Relaxed structures: P-3m1 La2O3(01-11) on I-42d AgGaTe2(110)

2 cells of La2O3(01-11) on 1 of AgGaTe2(110), with [2-1-10] along [1-11]; the film is strained by +3.8% and −4.9% in the plane and +1.6% along its normal. The learned potential PET-MAD placed the film on the substrate, for up to three pairs of terminations. DFT then relaxed up to 6 Å on each side of the interface, with the rest of the substrate held and the rest of the film rigid, and the same atoms of each slab alone.

The interface (10 Ag, 10 Ga, 28 La, 42 O and 20 Te atoms), relaxed in r2SCAN+rVV10:
110
Lattice="7.5084 0 0 -2.1894 7.1821 0 0 0 56" pbc="T T F"
Te -1.161 6.201 6.61
Te 3.776 2.854 7.221
Ag 3.167 0.155 7.833
Ga 6.065 3.987 7.758
Ag -1.96 6.928 9.165
Te 0.125 2.63 9.332
Ga 2.579 3.597 9.424
Te 2.801 6.217 9.531
Ga 3.754 0 11.635
Te 3.825 2.63 11.556
Ag -1.095 3.591 11.635
Te -0.93 6.348 11.714
Te 2.824 6.348 13.79
Ga 0 0 13.869
Te 0.07 2.63 13.948
Ag 2.659 3.591 13.869
Te -1.024 6.221 16.024
Ag 3.754 0 16.103
Ga -1.095 3.591 16.103
Te 3.919 2.757 16.182
Ag 0 0 18.338
Te 0.165 2.757 18.259
Ga 2.659 3.591 18.338
Te 2.73 6.221 18.417
Te 3.825 2.63 20.493
Ga 3.754 0 20.572
Ag -1.095 3.591 20.572
Te -0.93 6.348 20.651
Te 2.872 6.308 22.701
Ga 0.028 0.016 22.797
Te 0.084 2.644 22.852
Ag 2.712 3.532 22.886
Te -0.931 6.261 24.915
Ga 6.397 3.63 24.956
Ag 1.816 7.038 25.149
Te 3.953 2.644 25.191
Ag 7.002 0.237 26.677
Te 0.05 2.908 27.156
Ga 2.673 3.372 27.382
Te 2.672 6.025 27.575
O 3.029 2.59 29.015
O 6.722 2.105 29.982
La 4.745 1.217 30.162
La 1.134 1.058 30.26
La 2.987 4.683 30.665
La -0.757 4.424 30.751
O 4.994 6.217 30.771
O 0.9 6.318 30.772
O 1.281 3.298 31.321
O 4.679 3.308 31.342
O 5.015 0.715 32.44
O 1.29 0.773 32.528
La 0.975 6.692 33.226
La 4.719 6.72 33.215
O -0.748 4.686 33.264
O 2.971 4.83 33.393
La 4.968 2.865 33.647
La 1.246 2.892 33.654
O 3.123 1.714 34.444
O 6.854 1.72 34.425
O 1.095 6.218 35.548
O 4.849 6.218 35.548
La -0.778 4.994 36.28
La 2.976 4.994 36.28
O 1.225 3.09 36.501
O 4.98 3.09 36.501
La 3.228 1.187 36.723
La 6.983 1.187 36.723
O -0.835 7.146 37.459
O 2.919 7.146 37.459
O -0.708 4.507 38.562
O 3.047 4.507 38.562
La 1.173 3.283 39.294
La 4.928 3.283 39.294
O 3.177 1.379 39.515
O 6.931 1.379 39.515
La -0.764 6.658 39.738
La 2.991 6.658 39.738
O 1.116 5.436 40.474
O 4.87 5.436 40.474
O 1.244 2.796 41.577
O 4.998 2.796 41.577
La 3.125 1.573 42.309
La 6.879 1.573 42.309
O -0.815 6.851 42.529
O 2.939 6.851 42.529
La 1.188 4.947 42.752
La 4.942 4.947 42.752
O -0.686 3.725 43.488
O 3.068 3.725 43.488
O 3.226 1.101 44.592
O 6.98 1.101 44.592
La -0.84 7.103 45.313
La 2.914 7.103 45.313
O 1.185 5.2 45.656
O 4.94 5.2 45.656
La -0.581 3.281 45.814
La 3.174 3.281 45.814
O 1.302 2.054 46.518
O 5.056 2.054 46.518
O -0.686 6.673 47.576
O 3.068 6.673 47.576
La 1.185 5.481 48.278
La 4.94 5.481 48.278
O -0.675 3.745 48.355
O 3.08 3.745 48.355
La 1.501 1.573 48.797
La 5.256 1.573 48.797
O 3.37 0.421 49.449
O 7.124 0.421 49.449

The strained slab of P-3m1 La2O3(01-11) alone (28 La and 42 O atoms), relaxed in r2SCAN+rVV10:
70
Lattice="7.5084 0 0 -2.1894 7.1821 0 0 0 33.6" pbc="T T F"
O -0.721 2.397 6.829
O 3.033 2.396 6.827
La 1.143 1.256 7.503
La 4.897 1.256 7.504
O 1.131 6.266 7.923
O 4.883 6.267 7.923
La -0.73 4.533 8.001
La 3.024 4.533 7.998
O 1.143 3.344 8.71
O 4.896 3.344 8.711
O 1.348 0.754 9.777
O 5.102 0.755 9.777
La 1.04 6.713 10.49
La 4.794 6.713 10.489
O -0.728 4.801 10.643
O 3.026 4.802 10.646
La 1.292 2.897 10.986
La 5.045 2.897 10.986
O 3.172 1.726 11.726
O 6.926 1.727 11.725
O 1.147 6.256 12.829
O 4.901 6.256 12.829
La -0.727 5.033 13.561
La 3.028 5.033 13.561
O 1.277 3.129 13.782
O 5.031 3.129 13.782
La 3.28 1.226 14.005
La 7.034 1.226 14.005
O 1.406 0.003 14.74
O 5.16 0.003 14.74
O -0.656 4.545 15.843
O 3.098 4.545 15.843
La 1.225 3.322 16.576
La 4.979 3.322 16.576
O 3.228 1.418 16.796
O 6.983 1.418 16.796
La -0.712 6.697 17.019
La 3.042 6.697 17.019
O 1.168 5.474 17.755
O 4.922 5.474 17.755
O 1.296 2.835 18.858
O 5.05 2.835 18.858
La 3.176 1.611 19.59
La 6.931 1.611 19.59
O -0.764 6.889 19.811
O 2.991 6.889 19.811
La 1.24 4.986 20.034
La 4.994 4.986 20.034
O -0.635 3.763 20.769
O 3.119 3.763 20.769
O 3.278 1.139 21.873
O 7.032 1.139 21.873
La -0.788 7.142 22.595
La 2.966 7.142 22.595
O 1.237 5.239 22.937
O 4.991 5.239 22.937
La -0.529 3.319 23.095
La 3.225 3.319 23.095
O 1.353 2.093 23.799
O 5.108 2.093 23.799
O -0.634 6.711 24.858
O 3.12 6.711 24.858
O -0.623 3.783 25.636
O 3.131 3.783 25.636
La 1.237 5.519 25.559
La 4.991 5.519 25.559
La 1.553 1.611 26.078
La 5.308 1.611 26.078
O 3.422 0.46 26.73
O 7.176 0.46 26.73
